Relaxed structures from a DFT study of Sb on Ge's site at the 30° Shockley partial in Ge (Fd-3m)

They can include metastable forms and reference structures, such as a clean host or a free molecule. Learned potentials proposed many of the starting structures, and made any amorphous part.

The defect in the perfect supercell (Ge575Sb, charge +1), relaxed in r2SCAN:
576
Lattice="20.8635 -19.6703 0 20.8635 19.6703 0 0 0 16.0607" pbc="T T T"
Ge 20.864 -17.21 0.001
Ge 23.182 -16.392 0.001
Ge 16.227 -13.93 0
Ge 23.179 -13.934 0.001
Ge 18.545 -13.113 0
Ge 25.497 -13.116 0.001
Ge 11.591 -10.653 0
Ge 18.544 -10.655 0
Ge 25.493 -10.658 0.001
Ge 13.909 -9.834 0
Ge 20.862 -9.836 0
Ge 27.811 -9.84 0.004
Ge 13.909 -7.376 0
Ge 20.86 -7.378 0
Ge 27.789 -7.381 0.009
Ge 9.274 -6.556 0
Ge 16.226 -6.557 0
Ge 23.176 -6.557 0.001
Ge 30.099 -6.546 0.036
Ge 9.274 -4.098 0
Ge 16.227 -4.099 0
Ge 23.177 -4.099 0
Ge 30.122 -4.088 -0.001
Ge 37.099 -4.089 0.011
Ge 4.639 -3.277 0
Ge 11.591 -3.279 0
Ge 18.544 -3.28 0
Ge 25.494 -3.276 0.002
Ge 32.432 -3.247 0.035
Ge 4.637 -0.819 0
Ge 11.591 -0.821 0
Ge 18.545 -0.822 0
Ge 25.497 -0.817 0
Ge 32.448 -0.791 0.009
Ge 39.412 -0.815 0.002
Ge 0.004 0.002 0.001
Ge 6.955 -0.001 0
Ge 13.909 -0.003 0
Ge 20.863 -0.001 0
Ge 27.813 0.005 0.001
Ge 34.774 0.009 0.004
Ge 6.953 2.457 0
Ge 13.91 2.455 0
Ge 20.865 2.457 0
Ge 27.817 2.463 0
Ge 34.773 2.467 0.001
Ge 9.272 3.274 0.001
Ge 16.229 3.272 0
Ge 23.182 3.278 0
Ge 30.134 3.284 0.001
Ge 37.092 3.282 0.001
Ge 9.269 5.732 0.002
Ge 16.232 5.73 0.002
Ge 23.184 5.737 0
Ge 30.136 5.742 0
Ge 11.59 6.545 0.001
Ge 18.549 6.551 0.001
Ge 25.501 6.558 0
Ge 32.454 6.56 0
Ge 11.585 9.005 0.012
Ge 18.554 9.009 0.003
Ge 25.502 9.016 0
Ge 13.917 9.785 0.011
Ge 20.87 9.834 0
Ge 27.819 9.837 0
Ge 20.871 12.292 0.001
Ge 27.82 12.295 0
Ge 16.277 13.123 0.011
Ge 23.188 13.115 0
Ge 23.185 15.573 0
Ge 18.556 16.397 0.001
Ge 13.994 12.234 0.142
Ge 19.705 -16.39 2.008
Ge 19.703 -13.933 2.008
Ge 26.656 -13.936 2.009
Ge 15.068 -13.111 2.008
Ge 22.021 -13.114 2.008
Ge 15.067 -10.653 2.008
Ge 22.019 -10.656 2.008
Ge 28.97 -10.661 2.01
Ge 10.432 -9.833 2.008
Ge 17.385 -9.835 2.008
Ge 24.336 -9.836 2.009
Ge 10.432 -7.375 2.007
Ge 17.384 -7.377 2.008
Ge 24.328 -7.378 2.011
Ge 31.288 -7.387 2.018
Ge 12.75 -6.557 2.007
Ge 19.702 -6.558 2.008
Ge 26.642 -6.555 2.017
Ge 5.797 -4.097 2.007
Ge 12.75 -4.099 2.008
Ge 19.703 -4.1 2.008
Ge 26.652 -4.097 2.009
Ge 33.621 -4.087 2.018
Ge 8.115 -3.278 2.008
Ge 15.068 -3.28 2.008
Ge 22.02 -3.279 2.008
Ge 28.969 -3.272 2.014
Ge 35.938 -3.269 2.016
Ge 1.162 -0.818 2.008
Ge 8.114 -0.821 2.008
Ge 15.068 -0.822 2.008
Ge 22.021 -0.82 2.008
Ge 28.973 -0.813 2.009
Ge 35.934 -0.811 2.01
Ge 3.479 0.001 2.008
Ge 10.432 -0.003 2.008
Ge 17.386 -0.003 2.008
Ge 24.338 0.001 2.008
Ge 31.287 0.016 2.017
Ge 38.253 0.004 2.009
Ge 3.477 2.458 2.008
Ge 10.431 2.455 2.008
Ge 17.388 2.454 2.008
Ge 24.341 2.459 2.008
Ge 31.292 2.471 2.011
Ge 38.25 2.462 2.009
Ge 5.795 3.277 2.008
Ge 12.75 3.272 2.008
Ge 19.705 3.275 2.008
Ge 26.657 3.281 2.008
Ge 33.612 3.284 2.009
Ge 12.751 5.73 2.01
Ge 19.708 5.733 2.009
Ge 26.66 5.739 2.008
Ge 33.613 5.742 2.008
Ge 15.073 6.538 2.014
Ge 8.111 6.552 2.009
Ge 22.025 6.556 2.008
Ge 28.977 6.56 2.008
Ge 15.081 8.993 2.025
Ge 22.027 9.014 2.008
Ge 28.978 9.018 2.008
Ge 10.425 9.826 2.016
Ge 17.395 9.829 2.01
Ge 24.344 9.836 2.008
Ge 17.41 12.288 2.025
Ge 24.345 12.294 2.008
Ge 19.722 13.115 2.013
Ge 26.662 13.115 2.007
Ge 19.711 15.574 2.01
Ge 22.028 16.394 2.008
Ge 33.599 -6.546 2.05
Ge 20.864 -17.211 4.016
Ge 23.182 -16.392 4.016
Ge 16.226 -13.931 4.015
Ge 23.18 -13.934 4.016
Ge 18.544 -13.113 4.016
Ge 25.498 -13.115 4.016
Ge 11.591 -10.652 4.015
Ge 18.543 -10.655 4.015
Ge 25.495 -10.657 4.016
Ge 13.909 -9.834 4.015
Ge 20.861 -9.836 4.016
Ge 27.813 -9.837 4.017
Ge 13.908 -7.376 4.015
Ge 20.858 -7.378 4.017
Ge 27.811 -7.379 4.016
Ge 9.274 -6.556 4.015
Ge 16.226 -6.557 4.015
Ge 23.174 -6.557 4.018
Ge 30.128 -6.554 4.021
Ge 9.274 -4.098 4.015
Ge 16.227 -4.099 4.015
Ge 23.178 -4.099 4.016
Ge 30.133 -4.096 4.016
Ge 37.097 -4.096 4.02
Ge 4.639 -3.277 4.015
Ge 11.591 -3.279 4.015
Ge 18.544 -3.28 4.015
Ge 25.495 -3.276 4.017
Ge 32.449 -3.271 4.021
Ge 4.638 -0.819 4.015
Ge 11.591 -0.822 4.016
Ge 18.546 -0.823 4.015
Ge 25.497 -0.818 4.016
Ge 32.453 -0.812 4.017
Ge 39.411 -0.817 4.016
Ge 0.002 0.002 4.016
Ge 6.956 -0.001 4.016
Ge 13.909 -0.003 4.015
Ge 20.862 -0.001 4.015
Ge 27.814 0.004 4.017
Ge 34.772 0.006 4.017
Ge 6.954 2.457 4.016
Ge 13.91 2.455 4.016
Ge 20.865 2.457 4.015
Ge 27.817 2.462 4.016
Ge 34.772 2.464 4.016
Ge 9.273 3.275 4.016
Ge 16.23 3.269 4.017
Ge 23.181 3.278 4.015
Ge 30.133 3.286 4.018
Ge 37.09 3.281 4.016
Ge 9.272 5.733 4.016
Ge 16.233 5.726 4.02
Ge 23.184 5.736 4.015
Ge 30.135 5.743 4.016
Ge 11.59 6.55 4.017
Ge 18.549 6.552 4.016
Ge 25.501 6.558 4.015
Ge 32.454 6.56 4.016
Ge 11.592 9.009 4.02
Ge 18.552 9.011 4.018
Ge 25.502 9.016 4.015
Ge 13.909 9.829 4.019
Ge 20.869 9.834 4.016
Ge 27.819 9.838 4.015
Ge 13.917 12.288 4.033
Ge 20.875 12.292 4.02
Ge 27.82 12.295 4.015
Ge 16.233 13.116 4.019
Ge 23.19 13.115 4.017
Ge 23.186 15.573 4.016
Ge 18.551 16.395 4.016
Ge 19.705 -16.391 6.023
Ge 19.703 -13.933 6.023
Ge 26.657 -13.935 6.023
Ge 15.067 -13.111 6.023
Ge 22.021 -13.114 6.023
Ge 15.067 -10.653 6.023
Ge 22.019 -10.656 6.023
Ge 28.974 -10.659 6.023
Ge 10.432 -9.833 6.023
Ge 17.384 -9.835 6.023
Ge 24.337 -9.836 6.023
Ge 10.432 -7.375 6.023
Ge 17.383 -7.377 6.023
Ge 24.336 -7.378 6.023
Ge 31.293 -7.38 6.023
Ge 12.75 -6.556 6.023
Ge 19.699 -6.557 6.023
Ge 26.653 -6.556 6.023
Ge 33.609 -6.553 6.023
Ge 5.798 -4.097 6.023
Ge 12.75 -4.099 6.023
Ge 19.703 -4.1 6.023
Ge 26.655 -4.098 6.023
Ge 33.616 -4.095 6.022
Ge 8.115 -3.278 6.023
Ge 15.068 -3.28 6.023
Ge 22.02 -3.278 6.023
Ge 28.972 -3.275 6.023
Ge 35.933 -3.273 6.023
Ge 1.161 -0.819 6.023
Ge 8.115 -0.82 6.023
Ge 15.068 -0.822 6.023
Ge 22.021 -0.82 6.023
Ge 28.975 -0.816 6.023
Ge 35.933 -0.815 6.023
Ge 3.479 0.001 6.023
Ge 10.433 -0.002 6.023
Ge 17.387 -0.006 6.023
Ge 24.338 0.002 6.023
Ge 31.292 0.006 6.023
Ge 38.251 0.003 6.023
Ge 3.477 2.458 6.023
Ge 10.432 2.456 6.023
Ge 17.39 2.451 6.023
Ge 24.34 2.46 6.023
Ge 31.294 2.464 6.023
Ge 38.25 2.461 6.023
Ge 5.795 3.277 6.023
Ge 12.75 3.274 6.023
Ge 19.706 3.275 6.023
Ge 26.657 3.281 6.023
Ge 33.612 3.283 6.023
Ge 12.752 5.732 6.023
Ge 19.709 5.733 6.023
Ge 26.66 5.739 6.023
Ge 33.613 5.741 6.023
Ge 15.07 6.55 6.023
Ge 8.112 6.554 6.023
Ge 22.026 6.555 6.023
Ge 28.976 6.562 6.023
Ge 15.074 9.008 6.023
Ge 22.028 9.013 6.023
Ge 28.977 9.019 6.023
Ge 10.428 9.832 6.023
Ge 17.39 9.833 6.023
Ge 24.344 9.836 6.023
Ge 17.395 12.291 6.023
Ge 24.348 12.294 6.023
Ge 19.711 13.114 6.023
Ge 26.664 13.115 6.023
Ge 19.71 15.573 6.023
Ge 22.027 16.394 6.023
Ge 20.864 -17.211 8.03
Ge 23.182 -16.392 8.03
Ge 16.226 -13.931 8.03
Ge 23.18 -13.934 8.03
Ge 18.544 -13.113 8.03
Ge 25.498 -13.115 8.03
Ge 11.591 -10.652 8.03
Ge 18.543 -10.655 8.03
Ge 25.495 -10.657 8.03
Ge 13.909 -9.834 8.03
Ge 20.861 -9.836 8.03
Ge 27.813 -9.837 8.028
Ge 13.908 -7.376 8.031
Ge 20.858 -7.378 8.029
Ge 27.811 -7.379 8.029
Ge 9.274 -6.556 8.031
Ge 16.225 -6.557 8.031
Ge 23.174 -6.557 8.028
Ge 30.128 -6.554 8.025
Ge 9.274 -4.098 8.031
Ge 16.227 -4.099 8.03
Ge 23.178 -4.099 8.03
Ge 30.133 -4.096 8.029
Ge 37.097 -4.096 8.026
Ge 4.639 -3.277 8.03
Ge 11.591 -3.279 8.03
Ge 18.544 -3.28 8.031
Ge 25.495 -3.276 8.029
Ge 32.449 -3.271 8.025
Ge 4.638 -0.819 8.03
Ge 11.591 -0.821 8.03
Ge 18.546 -0.823 8.031
Ge 25.497 -0.818 8.03
Ge 32.454 -0.812 8.029
Ge 39.411 -0.817 8.029
Ge 0.002 0.002 8.03
Ge 6.956 -0.001 8.03
Ge 13.909 -0.003 8.03
Ge 20.863 -0.001 8.031
Ge 27.814 0.004 8.029
Ge 34.772 0.006 8.028
Ge 6.954 2.457 8.03
Ge 13.91 2.455 8.03
Ge 20.865 2.457 8.031
Ge 27.817 2.462 8.03
Ge 34.772 2.464 8.03
Ge 9.273 3.275 8.03
Ge 16.23 3.27 8.029
Ge 23.182 3.278 8.031
Ge 30.133 3.286 8.028
Ge 37.09 3.281 8.03
Ge 9.272 5.733 8.03
Ge 16.233 5.726 8.026
Ge 23.184 5.736 8.03
Ge 30.135 5.743 8.029
Ge 11.59 6.551 8.029
Ge 18.549 6.552 8.03
Ge 25.501 6.558 8.03
Ge 32.454 6.56 8.03
Ge 11.592 9.009 8.026
Ge 18.552 9.011 8.027
Ge 25.502 9.016 8.03
Ge 13.909 9.829 8.027
Ge 20.869 9.834 8.029
Ge 27.819 9.838 8.031
Ge 13.917 12.288 8.013
Ge 20.875 12.292 8.026
Ge 27.82 12.295 8.031
Ge 16.233 13.116 8.026
Ge 23.19 13.115 8.029
Ge 23.186 15.573 8.03
Ge 18.551 16.395 8.029
Ge 19.705 -16.39 10.037
Ge 19.703 -13.933 10.038
Ge 26.656 -13.936 10.037
Ge 15.068 -13.111 10.038
Ge 22.021 -13.114 10.037
Ge 15.067 -10.653 10.038
Ge 22.019 -10.656 10.038
Ge 28.97 -10.661 10.035
Ge 10.432 -9.833 10.038
Ge 17.385 -9.835 10.038
Ge 24.336 -9.837 10.037
Ge 10.432 -7.375 10.038
Ge 17.384 -7.377 10.038
Ge 24.328 -7.379 10.035
Ge 31.288 -7.387 10.028
Ge 12.75 -6.557 10.038
Ge 19.702 -6.558 10.038
Ge 26.642 -6.555 10.029
Ge 33.599 -6.546 9.996
Ge 5.797 -4.097 10.038
Ge 12.75 -4.099 10.038
Ge 19.703 -4.1 10.038
Ge 26.652 -4.097 10.037
Ge 33.62 -4.088 10.028
Ge 8.115 -3.278 10.038
Ge 15.068 -3.28 10.038
Ge 22.02 -3.279 10.038
Ge 28.969 -3.273 10.031
Ge 35.937 -3.269 10.03
Ge 1.162 -0.818 10.037
Ge 8.114 -0.821 10.038
Ge 15.069 -0.822 10.038
Ge 22.021 -0.82 10.038
Ge 28.973 -0.813 10.037
Ge 35.934 -0.811 10.035
Ge 3.479 0.001 10.038
Ge 10.432 -0.003 10.038
Ge 17.386 -0.003 10.038
Ge 24.338 0.001 10.038
Ge 31.287 0.016 10.028
Ge 38.253 0.004 10.036
Ge 3.477 2.458 10.038
Ge 10.432 2.455 10.037
Ge 17.388 2.455 10.038
Ge 24.341 2.459 10.038
Ge 31.292 2.471 10.035
Ge 38.25 2.463 10.037
Ge 5.795 3.277 10.038
Ge 12.75 3.273 10.038
Ge 19.705 3.275 10.038
Ge 26.657 3.281 10.037
Ge 33.613 3.284 10.037
Ge 12.751 5.731 10.035
Ge 19.708 5.734 10.037
Ge 26.66 5.739 10.038
Ge 33.613 5.742 10.038
Ge 15.073 6.538 10.033
Ge 8.111 6.552 10.037
Ge 22.025 6.556 10.038
Ge 28.977 6.56 10.038
Ge 15.081 8.994 10.021
Ge 22.027 9.014 10.037
Ge 28.978 9.018 10.038
Ge 10.425 9.826 10.03
Ge 17.395 9.829 10.036
Ge 24.344 9.836 10.038
Ge 17.41 12.288 10.021
Ge 24.345 12.294 10.038
Ge 19.723 13.116 10.033
Ge 26.662 13.115 10.038
Ge 19.711 15.574 10.035
Ge 22.028 16.394 10.037
Ge 13.993 12.234 11.904
Ge 20.864 -17.21 12.045
Ge 23.182 -16.392 12.045
Ge 16.227 -13.93 12.045
Ge 23.179 -13.934 12.045
Ge 18.545 -13.112 12.045
Ge 25.497 -13.116 12.045
Ge 11.591 -10.653 12.046
Ge 18.544 -10.655 12.046
Ge 25.493 -10.658 12.045
Ge 13.909 -9.834 12.046
Ge 20.862 -9.836 12.046
Ge 27.811 -9.84 12.042
Ge 13.909 -7.376 12.046
Ge 20.86 -7.378 12.046
Ge 27.789 -7.381 12.037
Ge 9.274 -6.556 12.046
Ge 16.226 -6.557 12.046
Ge 23.176 -6.557 12.045
Ge 30.099 -6.546 12.009
Ge 9.274 -4.098 12.046
Ge 16.227 -4.099 12.046
Ge 23.177 -4.099 12.045
Ge 30.122 -4.088 12.046
Ge 37.099 -4.089 12.034
Ge 4.639 -3.277 12.046
Ge 11.591 -3.279 12.046
Ge 18.544 -3.28 12.046
Ge 25.494 -3.276 12.044
Ge 32.432 -3.247 12.009
Ge 4.637 -0.819 12.046
Ge 11.591 -0.821 12.046
Ge 18.546 -0.822 12.046
Ge 25.497 -0.818 12.045
Ge 32.448 -0.791 12.037
Ge 39.412 -0.815 12.044
Ge 0.004 0.002 12.045
Ge 6.955 -0.001 12.045
Ge 13.909 -0.003 12.046
Ge 20.863 -0.001 12.046
Ge 27.813 0.005 12.044
Ge 34.774 0.009 12.041
Ge 6.953 2.457 12.045
Ge 13.91 2.455 12.045
Ge 20.865 2.457 12.046
Ge 27.817 2.463 12.045
Ge 34.773 2.467 12.045
Ge 9.272 3.273 12.045
Ge 16.229 3.272 12.046
Ge 23.181 3.279 12.046
Ge 30.133 3.284 12.045
Ge 37.092 3.283 12.045
Ge 9.269 5.731 12.044
Ge 16.232 5.73 12.044
Ge 23.184 5.737 12.045
Ge 30.136 5.742 12.046
Ge 11.59 6.545 12.044
Ge 18.549 6.551 12.045
Ge 25.501 6.558 12.045
Ge 32.454 6.56 12.046
Ge 11.585 9.005 12.034
Ge 18.554 9.009 12.042
Ge 25.502 9.016 12.045
Ge 13.917 9.785 12.034
Ge 20.87 9.834 12.045
Ge 27.819 9.837 12.046
Ge 20.871 12.292 12.044
Ge 27.82 12.295 12.046
Ge 16.277 13.123 12.034
Ge 23.188 13.115 12.046
Ge 23.185 15.573 12.045
Ge 18.556 16.397 12.044
Ge 19.708 -16.387 14.053
Ge 19.705 -13.93 14.053
Ge 26.65 -13.941 14.053
Ge 15.068 -13.111 14.053
Ge 22.023 -13.113 14.053
Ge 15.067 -10.654 14.053
Ge 22.02 -10.655 14.053
Ge 28.955 -10.675 14.053
Ge 10.432 -9.833 14.053
Ge 17.385 -9.835 14.053
Ge 24.338 -9.836 14.053
Ge 10.432 -7.375 14.053
Ge 17.384 -7.377 14.053
Ge 24.333 -7.378 14.053
Ge 31.126 -7.436 14.053
Ge 12.75 -6.557 14.053
Ge 19.702 -6.558 14.053
Ge 26.649 -6.554 14.053
Sb 33.612 -6.557 14.053
Ge 5.797 -4.097 14.053
Ge 12.75 -4.099 14.053
Ge 19.703 -4.1 14.053
Ge 26.649 -4.096 14.053
Ge 33.613 -3.921 14.053
Ge 8.115 -3.278 14.053
Ge 15.068 -3.28 14.053
Ge 22.02 -3.279 14.053
Ge 28.964 -3.269 14.053
Ge 35.974 -3.248 14.053
Ge 1.16 -0.819 14.053
Ge 8.114 -0.82 14.053
Ge 15.069 -0.822 14.053
Ge 22.021 -0.82 14.053
Ge 28.972 -0.811 14.053
Ge 35.941 -0.792 14.053
Ge 3.478 -0.001 14.053
Ge 10.432 -0.002 14.053
Ge 17.387 -0.004 14.053
Ge 24.338 0.002 14.053
Ge 31.289 0.01 14.053
Ge 38.261 0.013 14.053
Ge 3.474 2.456 14.053
Ge 10.431 2.456 14.053
Ge 17.389 2.454 14.053
Ge 24.34 2.46 14.053
Ge 31.293 2.468 14.053
Ge 38.253 2.469 14.053
Ge 5.792 3.272 14.053
Ge 12.75 3.273 14.053
Ge 19.706 3.275 14.053
Ge 26.657 3.281 14.053
Ge 33.613 3.283 14.053
Ge 12.751 5.732 14.053
Ge 19.708 5.734 14.053
Ge 26.66 5.739 14.053
Ge 33.613 5.741 14.053
Ge 8.105 6.54 14.053
Ge 15.071 6.545 14.053
Ge 22.025 6.556 14.053
Ge 28.976 6.56 14.053
Ge 15.084 9.004 14.053
Ge 22.027 9.014 14.053
Ge 28.978 9.018 14.053
Ge 10.418 9.785 14.053
Ge 17.399 9.826 14.053
Ge 24.344 9.836 14.053
Ge 17.403 12.283 14.053
Ge 24.345 12.294 14.053
Ge 19.717 13.115 14.053
Ge 26.662 13.115 14.053
Ge 19.709 15.573 14.053
Ge 22.027 16.393 14.053
